Relaxed structures from a DFT study of these cases:
- Al on Ga's site with added F near the interface of amorphous Al2O3 on amorphous InGaZnO4
- Al on Ga's site near the interface of amorphous Al2O3 on amorphous InGaZnO4

They can include metastable forms and reference structures, such as a clean host or a free molecule. Learned potentials proposed many of the starting structures, and made any amorphous part.

A periodic cell (Al53Ga19In20O158Zn20, charge +1, net moment 1 μB), relaxed in r2SCAN:
270
Lattice="11 0 0 0 11 0 0 0 25.6374" pbc="T T T"
O 7.577 9.487 0.225
O 0.285 9.926 0.245
Ga 8.306 3.764 0.312
In 2.581 3.96 0.492
Zn 6.958 0.26 0.694
Zn 3.554 0.555 0.688
O 5.71 7.19 0.654
In 9.416 9.101 1.05
Ga 5.698 5.306 1.074
O 8.976 5.341 1.093
In 3.586 7.524 1.077
O 1.4 7.73 1.141
O 5.852 3.239 1.174
In 10.956 6.155 1.177
O 3.844 5.394 1.326
O 3.083 2.219 1.649
O 9.09 2.677 1.61
Zn 10.994 2.906 1.638
O 3.342 9.828 1.601
O 0.413 0.983 1.744
Zn 1.466 9.654 1.847
O 0.932 4.482 2.194
O 5.823 0.301 2.362
O 8.782 10.626 2.449
O 9.633 7.562 2.541
Ga 5.792 2.136 2.576
O 6.396 5.571 2.865
Zn 8.446 5.83 2.944
Ga 10.354 0.326 3.078
O 4.299 7.717 3.088
Ga 2.832 2.051 3.444
Zn 8.848 2.906 3.504
O 0.385 9.75 3.496
In 4.268 9.901 3.491
O 1.03 6.735 3.712
O 7.156 2.119 3.823
O 4.587 2.712 3.889
Zn 4.969 4.724 3.957
Ga 1.326 4.893 3.981
Ga 10.719 8.007 3.979
In 7.36 10.944 4.117
O 2.91 0.391 4.172
Zn 2.855 7.145 4.246
O 9.35 4.577 4.263
In 6.03 7.342 4.285
O 1.636 3.029 4.397
O 10.105 1.498 4.479
O 6.013 9.409 4.486
O 3.193 5.22 4.571
O 7.923 6.922 5.004
Zn 1.59 10.224 5.02
O 2.933 8.856 5.111
Ga 5.699 2.459 5.496
O 6.149 4.269 5.531
O 8.752 10.085 5.46
Zn 0.116 2.996 5.681
O 10.645 8.161 5.786
O 6.576 0.933 5.938
O 0.837 4.941 5.908
In 8.262 5.016 5.957
O 5.054 6.85 6.12
In 9.755 0.58 6.448
In 2.783 4.094 6.392
O 4.126 2.377 6.596
In 8.648 8.263 6.578
Zn 0.266 6.561 6.742
O 0.819 10.795 6.718
In 3.858 8.314 6.905
O 9.715 2.661 7.038
Zn 2.714 0.976 7.077
O 1.485 2.59 7.229
Zn 5.629 5.406 7.348
O 4.126 10.426 7.277
O 9.382 6.325 7.399
O 1.73 7.709 7.603
In 6.327 10.836 7.638
O 7.407 4.44 7.784
O 7.035 8.841 7.798
Ga 0.799 9.319 7.857
O 8.413 0.438 8.098
O 3.974 4.55 8.07
In 8.049 2.559 8.48
Ga 4.381 2.736 8.561
O 10.106 9.079 8.611
O 6.042 1.896 8.66
In 0.197 3.082 8.821
Zn 8.482 5.537 9.021
O 4.176 8.345 9.013
O 3.303 1.192 9.101
O 5.933 6.13 9.249
Ga 3.851 10.248 9.171
O 1.936 9.8 9.323
O 10.92 1.152 9.564
Zn 2.264 7.688 9.576
In 6.283 8.169 9.637
O 9.37 3.811 9.676
O 5.662 10.387 9.792
In 9.35 10.901 9.912
Zn 1.628 0.559 10.091
O 1.586 3.932 10.129
Ga 9.981 7.912 10.111
O 8.31 7.091 10.221
Ga 4.674 5.311 10.291
O 4.481 3.451 10.396
O 0.503 6.964 10.352
Zn 6.073 1.23 10.542
O 8.026 1.435 10.56
O 3.224 6.488 10.781
Ga 2.852 3.027 11.235
O 9.778 9.387 11.28
In 1.35 5.48 11.593
O 2.22 1.38 11.7
In 9.023 2.837 11.684
O 3.382 9.242 11.816
Zn 7.495 6.296 11.949
O 5.403 5.97 11.978
Al 4.245 7.502 11.97
O 5.836 8.455 11.954
O 5.179 1.196 12.221
O 10.877 3.372 12.368
O 8.144 4.576 12.408
Zn 4.96 10.3 12.365
O 2.812 4.263 12.582
O 10.189 1.152 12.767
Ga 1.035 1.203 13.072
Ga 9.796 8.896 13.058
O 8.281 7.757 13.18
Ga 2.293 9.034 13.314
Zn 4.379 4.938 13.418
O 0.552 8.181 13.352
O 0.398 5.511 13.487
O 3.372 7.282 13.463
Ga 5.909 2.018 13.658
O 7.776 2.155 13.66
Ga 6.667 8.43 13.748
O 1.534 10.664 13.91
O 5.879 3.827 13.978
Al 7.745 4.049 14.047
O 6.228 10.183 14.046
Al 0.065 3.899 14.145
O 1.065 2.452 14.356
O 9.532 9.953 14.522
Al 0.588 6.863 14.562
In 9.297 1.097 14.796
O 9.409 3.681 14.861
O 7.488 5.56 15.029
O 3.11 9.162 15.08
O 5.763 7.59 15.219
Al 3.653 7.452 15.297
O 5.337 1.448 15.362
O 4.159 5.664 15.363
O 10.185 7.195 15.547
O 1.961 6.682 15.595
Al 1.969 10.378 15.674
Al 6.179 10.914 15.655
Al 5.859 5.683 15.835
O 3.095 3.373 15.85
O 0.667 4.245 15.99
Al 9.852 8.957 15.973
Al 1.444 2.483 16.104
Al 2.477 5.016 16.071
Al 8.626 6.479 16.081
O 7.83 0.296 16.197
O 2.271 0.954 16.309
O 8.22 8.264 16.343
Al 4.622 2.743 16.425
O 0.462 9.63 16.377
O 10.558 1.845 16.482
Al 9.807 3.526 16.691
O 5.776 4.087 16.778
O 5.527 9.732 16.782
Al 6.548 8.23 16.922
O 8.941 5.107 17.187
O 8.088 2.762 17.251
O 6.71 6.397 17.344
O 3.94 7.622 17.273
Al 7.304 4.277 17.639
O 2.728 10.111 17.674
Al 7.908 1.103 17.78
O 2.496 5.201 17.836
Al 4.195 9.266 17.844
O 4.312 1.906 17.931
O 1.557 2.571 18.049
Al 0.976 9.554 18.1
Al 2.646 1.017 18.151
Al 2.744 6.847 18.357
O 10.334 3.491 18.5
O 6.492 0.499 18.644
Al 10.9 1.764 18.643
O 1.381 7.912 18.555
O 10.219 9.079 18.627
Al 1.169 4.284 18.677
O 6.763 8.493 18.703
O 0.899 0.197 18.825
O 9.338 0.782 18.755
O 0.129 5.721 18.917
Al 7.22 6.78 19.146
Al 9.469 5.026 19.234
O 7.486 4.717 19.336
O 8.956 6.813 19.324
Al 10.708 7.419 19.297
Al 5.127 1.485 19.48
O 4.558 9.312 19.627
Al 9.483 10.285 19.686
Al 6.388 9.946 19.8
O 3.347 0.854 19.887
O 3.472 6.713 19.958
O 5.96 6.37 20.331
O 0.466 1.913 20.442
O 1.903 4.225 20.36
O 5.999 2.78 20.455
O 7.994 10.166 20.527
Al 0.986 0.195 20.726
Al 6.163 4.606 20.79
Al 4.857 7.742 20.751
O 2.061 9.742 20.849
O 5.573 0.327 20.882
O 9.781 4.692 20.962
O 0.113 7.461 21.024
Al 3.761 10.437 20.96
Al 2.964 5.46 21.084
O 10.448 10.388 21.107
Al 1.311 2.983 21.495
O 6.216 8.753 21.458
O 4.399 4.562 21.642
Al 6.606 1.639 21.827
Al 0.07 5.77 21.836
Al 1.665 8.168 21.788
O 3.625 8.255 22.005
O 1.844 6.277 22.173
Al 7.594 9.603 22.154
O 8.27 2.333 22.259
O 7.194 4.852 22.302
Al 8.87 4.182 22.401
O 1.016 0.478 22.539
O 2.713 2.449 22.505
O 0.464 3.978 22.65
O 3.876 10.922 22.769
Al 4.16 3.363 22.924
Al 10.617 10.25 22.889
O 6.989 0.093 23.016
O 9.07 9.077 23.004
O 5.62 2.385 23.134
O 9.8 5.932 23.111
Al 2.485 0.852 23.317
O 0.776 8.865 23.285
O 5.033 6.442 23.59
Al 4.154 7.913 23.636
Al 6.587 5.763 23.708
Al 9.291 7.46 23.774
Al 5.355 10.832 23.759
Al 8.713 1.724 23.883
O 10.011 0.538 24.198
O 9.321 3.542 24.209
O 7.588 7.167 24.195
Al 0.105 3.952 24.34
O 5.37 9.123 24.254
O 4.073 3.484 24.689
O 2.838 8.052 24.769
O 2.156 0.544 24.977
Al 5.724 2.647 25.027
Al 1.054 8.403 25.022
O 6.705 4.612 25.096
O 5.204 0.815 25.245
O 7.511 1.955 25.19
O 1.002 5.165 25.226
O 10.277 7.672 25.24
Al 6.569 8.225 25.204
O 0.596 2.592 25.35
Al 0.452 0.759 25.51

A periodic cell (Al53Ga19In20O158Zn20, charge +2), relaxed in r2SCAN:
270
Lattice="11 0 0 0 11 0 0 0 25.6374" pbc="T T T"
O 7.577 9.476 0.23
O 0.281 9.91 0.242
Ga 8.294 3.749 0.286
In 2.582 3.951 0.499
Zn 6.936 0.239 0.697
Zn 3.547 0.541 0.685
O 5.711 7.179 0.669
Ga 5.693 5.292 1.087
O 8.975 5.316 1.098
In 3.582 7.513 1.087
O 1.396 7.718 1.142
In 9.414 9.089 1.057
O 5.846 3.228 1.179
In 10.961 6.142 1.175
O 3.841 5.384 1.336
O 9.098 2.716 1.624
Zn 0.014 2.885 1.641
O 3.345 9.813 1.606
O 0.396 0.963 1.74
O 3.078 2.202 1.653
Zn 1.466 9.64 1.847
O 0.93 4.473 2.192
O 5.827 0.297 2.373
O 9.636 7.539 2.541
O 8.786 10.615 2.461
Ga 5.797 2.13 2.586
O 6.393 5.55 2.883
Zn 8.442 5.818 2.953
Ga 10.363 0.3 3.096
O 4.3 7.697 3.102
Ga 2.839 2.032 3.451
Zn 8.859 2.877 3.528
O 0.393 9.727 3.503
In 4.272 9.885 3.499
O 1.039 6.718 3.72
O 7.155 2.116 3.842
O 4.591 2.704 3.903
Zn 4.968 4.71 3.977
Ga 1.328 4.876 3.986
Ga 10.721 7.983 3.982
In 7.367 10.927 4.132
O 2.913 0.372 4.182
O 9.352 4.564 4.252
Zn 2.859 7.129 4.263
In 6.034 7.328 4.306
O 1.63 3.014 4.381
O 10.104 1.478 4.489
O 6.021 9.391 4.481
O 3.195 5.203 4.589
O 7.927 6.902 5.023
Zn 1.595 10.199 5.036
O 2.945 8.836 5.13
Ga 5.7 2.432 5.511
O 8.761 10.073 5.477
O 6.153 4.253 5.569
Zn 0.128 2.954 5.677
O 10.643 8.131 5.788
O 6.567 0.9 5.942
O 0.837 4.918 5.918
In 8.305 5.001 5.969
O 5.056 6.827 6.144
In 2.781 4.078 6.411
In 9.756 0.562 6.483
O 4.13 2.364 6.609
In 8.655 8.255 6.6
O 0.817 10.767 6.729
Zn 0.284 6.547 6.752
In 3.857 8.293 6.936
O 9.702 2.655 7.026
Zn 2.725 0.945 7.088
O 1.487 2.547 7.201
O 4.127 10.401 7.306
Zn 5.657 5.383 7.352
O 9.397 6.304 7.408
O 1.73 7.693 7.623
In 6.333 10.822 7.661
O 7.422 4.446 7.796
O 7.025 8.819 7.804
Ga 0.793 9.304 7.884
O 8.415 0.422 8.135
O 3.994 4.539 8.079
In 8.067 2.549 8.518
Ga 4.39 2.712 8.57
O 10.094 9.057 8.614
O 6.056 1.884 8.655
In 0.216 3.069 8.802
Zn 8.524 5.52 9.035
O 4.172 8.325 9.048
O 3.305 1.171 9.113
O 5.906 6.111 9.244
Ga 3.85 10.229 9.207
O 1.93 9.775 9.347
O 10.912 1.141 9.546
Zn 2.232 7.647 9.603
O 9.403 3.815 9.658
In 6.288 8.156 9.652
O 5.669 10.381 9.814
O 1.658 3.913 10.036
In 9.34 10.916 9.977
Zn 1.616 0.541 10.09
Ga 9.963 7.906 10.122
O 8.291 7.071 10.222
Ga 4.608 5.293 10.253
O 4.501 3.426 10.393
O 0.467 6.928 10.357
Zn 6.093 1.247 10.552
O 8.042 1.491 10.581
O 3.198 6.469 10.791
Ga 2.857 3.007 11.201
O 9.749 9.365 11.295
In 1.176 5.358 11.594
O 2.162 1.398 11.689
In 9.161 2.812 11.732
O 3.399 9.249 11.805
O 5.843 8.414 11.949
O 5.388 5.94 11.96
Zn 7.5 6.285 11.957
Al 4.223 7.497 11.958
O 5.188 1.192 12.219
O 10.902 3.711 12.267
O 8.123 4.55 12.383
Zn 4.99 10.291 12.361
O 2.828 4.264 12.535
O 10.12 1.068 12.755
Ga 0.943 1.223 13.042
Ga 9.798 8.922 13.091
O 8.291 7.742 13.194
Ga 2.301 9.085 13.299
Zn 4.36 4.956 13.402
O 0.565 8.256 13.393
O 3.397 7.307 13.478
Ga 5.914 2.033 13.646
O 0.582 5.616 13.625
O 7.774 2.186 13.718
Ga 6.679 8.42 13.756
O 5.868 3.853 13.947
O 1.554 10.722 13.891
Al 7.754 4.061 14.048
O 6.238 10.176 14.034
Al 0.067 4.002 14.082
O 1.026 2.521 14.292
Al 0.65 6.98 14.646
O 9.498 9.923 14.58
In 9.291 1.055 14.767
O 9.43 3.792 14.828
O 7.473 5.574 15.027
O 3.126 9.202 15.063
O 5.752 7.599 15.226
O 5.325 1.456 15.34
O 4.149 5.676 15.346
Al 3.682 7.49 15.305
O 10.214 7.23 15.607
Al 1.972 10.417 15.64
Al 6.178 10.924 15.64
O 2.001 6.766 15.705
O 3.081 3.394 15.823
Al 5.844 5.693 15.835
O 0.672 4.263 16.036
Al 8.649 6.485 16.047
Al 1.423 2.511 16.058
Al 2.468 5.043 16.069
Al 9.84 8.973 16.055
O 7.82 0.307 16.195
O 2.259 0.987 16.287
O 10.546 1.869 16.417
Al 4.606 2.751 16.398
O 8.198 8.243 16.353
O 0.483 9.653 16.357
Al 9.821 3.559 16.653
O 5.771 4.084 16.748
O 5.537 9.75 16.781
Al 6.528 8.223 16.929
O 8.093 2.793 17.229
O 8.942 5.136 17.189
O 3.975 7.657 17.282
O 6.667 6.385 17.365
Al 7.295 4.305 17.619
O 2.74 10.148 17.668
Al 7.906 1.135 17.76
O 2.513 5.209 17.842
Al 4.206 9.303 17.846
O 4.31 1.923 17.911
O 1.545 2.571 18.043
Al 2.647 1.045 18.128
Al 0.995 9.576 18.069
Al 2.749 6.871 18.325
O 10.332 3.503 18.484
O 1.378 7.935 18.55
O 10.193 9.087 18.547
O 6.497 0.527 18.643
Al 1.173 4.286 18.644
O 9.34 0.8 18.734
Al 10.901 1.779 18.651
O 6.759 8.499 18.71
O 0.889 0.198 18.824
O 0.13 5.73 18.924
Al 7.21 6.784 19.143
Al 9.455 5.026 19.218
O 7.481 4.731 19.328
O 8.957 6.824 19.332
Al 10.702 7.436 19.254
Al 5.128 1.513 19.461
O 4.561 9.341 19.631
Al 9.485 10.293 19.651
Al 6.393 9.967 19.791
O 3.345 0.889 19.874
O 3.47 6.733 19.937
O 1.893 4.227 20.342
O 5.959 6.385 20.346
O 0.455 1.91 20.447
O 5.988 2.802 20.453
O 8.002 10.177 20.516
Al 0.99 0.19 20.714
Al 4.853 7.761 20.742
Al 6.159 4.62 20.788
O 5.573 0.351 20.876
O 9.768 4.69 20.95
O 2.091 9.755 20.851
Al 3.778 10.487 20.942
Al 2.964 5.465 21.044
O 0.125 7.463 20.994
O 10.465 10.344 21.074
Al 1.313 2.985 21.484
O 6.206 8.777 21.461
O 4.384 4.575 21.645
Al 6.595 1.655 21.819
Al 0.053 5.75 21.826
Al 1.692 8.187 21.784
O 3.621 8.213 22.017
O 1.818 6.282 22.126
Al 7.596 9.613 22.143
O 8.263 2.331 22.249
O 7.188 4.85 22.303
Al 8.858 4.168 22.393
O 1.008 0.466 22.53
O 2.705 2.446 22.503
O 0.46 3.982 22.639
O 3.879 10.922 22.762
Al 4.15 3.367 22.925
Al 10.614 10.237 22.871
O 6.995 0.102 23.017
O 9.069 9.071 22.99
O 5.616 2.393 23.135
O 9.79 5.941 23.09
Al 2.479 0.844 23.311
O 0.774 8.85 23.274
O 5.029 6.426 23.63
Al 4.156 7.902 23.648
Al 6.588 5.753 23.715
Al 9.283 7.46 23.772
Al 5.357 10.823 23.755
Al 8.694 1.697 23.869
O 10.002 0.521 24.184
O 9.317 3.535 24.197
O 7.587 7.159 24.203
Al 0.105 3.93 24.334
O 5.368 9.116 24.259
O 4.065 3.475 24.693
O 2.833 8.04 24.772
O 2.151 0.528 24.971
Al 5.714 2.638 25.029
Al 1.05 8.392 25.019
O 6.702 4.603 25.101
O 5.203 0.806 25.244
O 7.514 1.952 25.197
O 0.998 5.146 25.22
O 10.273 7.658 25.239
Al 6.566 8.215 25.212
O 0.583 2.571 25.346
Al 0.443 0.739 25.502

A periodic cell (Al53Ga19In20O158Zn20, charge -1, net moment 1 μB), relaxed in r2SCAN:
270
Lattice="11 0 0 0 11 0 0 0 25.6374" pbc="T T T"
O 7.585 9.485 0.199
O 0.29 9.917 0.221
Ga 8.298 3.764 0.312
In 2.569 3.949 0.492
O 5.706 7.183 0.638
Zn 6.969 0.257 0.696
Zn 3.561 0.542 0.687
In 9.419 9.091 1.05
Ga 5.691 5.297 1.077
O 8.965 5.343 1.084
In 3.578 7.518 1.077
O 1.392 7.722 1.119
O 5.844 3.225 1.163
In 10.952 6.146 1.18
O 3.836 5.391 1.291
O 3.079 2.205 1.636
O 9.083 2.672 1.597
Zn 10.987 2.889 1.644
O 3.344 9.805 1.577
O 0.4 0.965 1.729
Zn 1.466 9.642 1.842
O 0.939 4.468 2.167
O 5.81 0.29 2.329
O 8.785 10.614 2.433
O 9.642 7.547 2.528
Ga 5.796 2.12 2.572
O 6.391 5.546 2.854
Zn 8.442 5.82 2.959
Ga 10.36 0.301 3.085
O 4.293 7.694 3.083
Ga 2.835 2.03 3.437
Zn 8.856 2.881 3.51
O 0.392 9.727 3.488
In 4.268 9.877 3.483
O 1.046 6.717 3.679
O 7.165 2.085 3.807
O 4.589 2.684 3.886
Zn 4.989 4.698 3.986
Ga 1.328 4.874 3.969
Ga 10.727 7.978 3.977
O 2.891 0.355 4.13
In 7.375 10.923 4.129
O 9.363 4.559 4.245
Zn 2.866 7.12 4.271
In 6.03 7.319 4.302
O 1.614 3.007 4.353
O 6.027 9.386 4.442
O 10.098 1.474 4.473
O 3.198 5.19 4.556
O 7.933 6.89 4.994
Zn 1.593 10.194 5.04
O 2.95 8.835 5.123
Ga 5.696 2.427 5.511
O 6.173 4.227 5.528
O 8.77 10.065 5.465
Zn 0.111 2.97 5.662
O 10.658 8.127 5.777
O 6.557 0.887 5.927
O 0.843 4.925 5.891
In 8.286 4.98 5.968
O 5.048 6.825 6.129
In 2.78 4.075 6.396
In 9.761 0.558 6.482
O 4.121 2.349 6.589
In 8.658 8.242 6.59
O 0.826 10.761 6.736
Zn 0.282 6.541 6.762
In 3.859 8.295 6.94
O 9.693 2.658 7.011
Zn 2.715 0.947 7.098
O 1.475 2.547 7.179
O 4.126 10.411 7.309
Zn 5.644 5.405 7.384
O 9.397 6.307 7.397
O 1.735 7.685 7.634
In 6.331 10.832 7.669
O 7.408 4.446 7.802
O 7.023 8.825 7.797
Ga 0.802 9.3 7.9
O 3.985 4.53 8.046
O 8.412 0.428 8.133
In 8.065 2.565 8.51
O 6.049 1.885 8.645
Ga 4.389 2.732 8.561
O 10.103 9.054 8.632
In 0.226 3.075 8.797
Zn 8.517 5.529 9.031
O 4.183 8.336 9.043
O 3.3 1.194 9.116
Ga 3.851 10.233 9.212
O 5.92 6.116 9.285
O 1.937 9.784 9.357
O 10.903 1.152 9.568
O 9.418 3.823 9.65
Zn 2.255 7.63 9.615
In 6.294 8.155 9.654
O 5.655 10.401 9.848
O 1.69 3.909 10.012
In 9.327 10.915 9.981
Zn 1.611 0.549 10.095
Ga 9.982 7.9 10.14
O 8.308 7.072 10.242
Ga 4.673 5.306 10.35
O 4.531 3.436 10.395
O 0.49 6.927 10.393
Zn 6.09 1.284 10.557
O 8.041 1.51 10.585
O 3.23 6.474 10.819
Ga 2.873 3.006 11.193
O 9.775 9.367 11.314
In 1.203 5.329 11.601
O 2.176 1.393 11.698
In 9.191 2.847 11.697
O 3.391 9.255 11.813
O 5.405 5.971 12.031
Zn 7.507 6.265 11.961
Al 4.229 7.496 11.996
O 5.832 8.447 11.981
O 5.191 1.207 12.239
O 10.956 3.671 12.248
Zn 5 10.304 12.317
O 8.111 4.522 12.395
O 2.83 4.236 12.538
O 10.111 1.071 12.77
Ga 0.936 1.252 13.033
Ga 9.799 8.92 13.103
O 8.294 7.739 13.217
Ga 2.304 9.085 13.309
Zn 4.346 4.918 13.424
O 0.563 8.254 13.427
O 3.365 7.332 13.504
Ga 5.907 2.028 13.68
O 0.595 5.593 13.656
Ga 6.672 8.424 13.75
O 7.762 2.168 13.774
O 1.544 10.732 13.887
O 5.858 3.836 14.015
Al 0.059 3.972 14.029
Al 7.747 4.039 14.05
O 6.252 10.18 14.051
O 0.998 2.504 14.338
O 9.503 9.921 14.597
Al 0.654 6.966 14.659
In 9.303 1.059 14.773
O 9.447 3.781 14.835
O 7.479 5.557 15.04
O 3.114 9.213 15.099
O 5.751 7.591 15.231
Al 3.669 7.493 15.315
O 5.317 1.437 15.376
O 4.137 5.679 15.366
O 10.216 7.224 15.622
Al 1.948 10.428 15.626
O 1.993 6.765 15.74
Al 6.191 10.916 15.651
O 3.079 3.387 15.84
Al 5.84 5.669 15.823
Al 1.416 2.508 16.084
O 0.676 4.253 16.123
Al 2.467 5.039 16.088
Al 8.649 6.48 16.05
Al 9.839 8.967 16.064
O 7.831 0.294 16.215
O 2.251 0.98 16.309
Al 4.605 2.747 16.413
O 8.198 8.235 16.366
O 0.481 9.656 16.372
O 10.544 1.857 16.478
Al 9.84 3.565 16.659
O 5.757 4.082 16.781
O 5.54 9.744 16.788
Al 6.519 8.207 16.923
O 8.086 2.791 17.235
O 8.939 5.13 17.193
O 3.976 7.658 17.295
O 6.663 6.376 17.365
Al 7.295 4.304 17.62
O 2.744 10.155 17.714
Al 7.904 1.136 17.767
Al 4.205 9.304 17.847
O 4.302 1.921 17.93
O 2.54 5.205 17.861
Al 2.642 1.04 18.146
O 1.55 2.567 18.066
Al 1 9.577 18.082
Al 2.748 6.871 18.331
O 10.323 3.502 18.5
O 6.491 0.522 18.645
Al 10.889 1.78 18.632
Al 1.157 4.299 18.619
O 1.383 7.938 18.558
O 10.195 9.087 18.558
O 6.75 8.492 18.707
O 0.873 0.199 18.831
O 9.325 0.801 18.755
O 0.121 5.742 18.876
Al 7.211 6.779 19.139
Al 9.465 5.037 19.209
O 7.478 4.726 19.33
O 8.948 6.826 19.329
Al 10.702 7.43 19.268
Al 5.123 1.502 19.472
O 4.562 9.337 19.634
Al 9.486 10.293 19.657
Al 6.389 9.959 19.788
O 3.34 0.881 19.895
O 3.466 6.739 19.948
O 1.872 4.245 20.337
O 5.955 6.379 20.338
O 0.447 1.913 20.447
O 5.997 2.792 20.449
O 7.998 10.166 20.511
Al 0.979 0.199 20.718
Al 4.854 7.755 20.743
Al 6.161 4.614 20.779
O 2.067 9.752 20.843
O 5.574 0.342 20.877
O 9.78 4.702 20.94
O 0.115 7.469 20.996
Al 3.76 10.459 20.951
Al 2.953 5.468 21.051
O 10.449 10.369 21.086
Al 1.3 3 21.471
O 6.213 8.764 21.457
O 4.382 4.562 21.619
Al 6.603 1.649 21.819
Al 0.066 5.778 21.812
Al 1.669 8.171 21.77
O 3.623 8.255 22.002
Al 7.594 9.609 22.14
O 8.269 2.336 22.246
O 1.838 6.28 22.154
O 7.193 4.853 22.292
Al 8.875 4.192 22.386
O 1.012 0.466 22.533
O 2.698 2.456 22.488
O 0.45 3.981 22.638
O 3.873 10.931 22.759
Al 4.147 3.369 22.91
Al 10.614 10.242 22.875
O 6.985 0.096 23.003
O 9.066 9.076 22.989
O 5.615 2.399 23.12
O 9.79 5.942 23.082
Al 2.479 0.859 23.308
O 0.772 8.855 23.268
O 5.029 6.432 23.57
Al 4.152 7.903 23.63
Al 6.582 5.756 23.702
Al 5.353 10.825 23.749
Al 9.284 7.461 23.764
Al 8.714 1.73 23.873
O 10.005 0.536 24.179
O 9.316 3.547 24.194
O 7.582 7.164 24.182
O 5.366 9.117 24.243
Al 0.101 3.945 24.332
O 4.059 3.477 24.675
O 2.833 8.041 24.754
O 2.159 0.548 24.968
Al 5.715 2.644 25.018
Al 1.05 8.392 25.009
O 6.695 4.604 25.084
O 5.2 0.813 25.224
O 7.507 1.953 25.174
O 0.992 5.162 25.209
O 10.272 7.666 25.223
Al 6.568 8.223 25.199
O 0.584 2.582 25.337
Al 0.451 0.749 25.503
